Relaxed crystal structures

Sc5Sb4Te (C2/m), relaxed in r2SCAN+rVV10:
{"group": "C2/m", "cell": {"a": 13.751, "b": 4.143, "c": 10.146, "beta": 119.53}, "sites": [["Sc", "4i", 0.2022, 0, 0.3058], ["Sc", "4i", 0.3958, 0, 0.1034], ["Sc", "2c", 0, 0, 0.5], ["Te", "2a", 0, 0, 0], ["Sb", "4i", 0.2017, 0, 0.7993], ["Sb", "4i", 0.4017, 0, 0.6023]]}
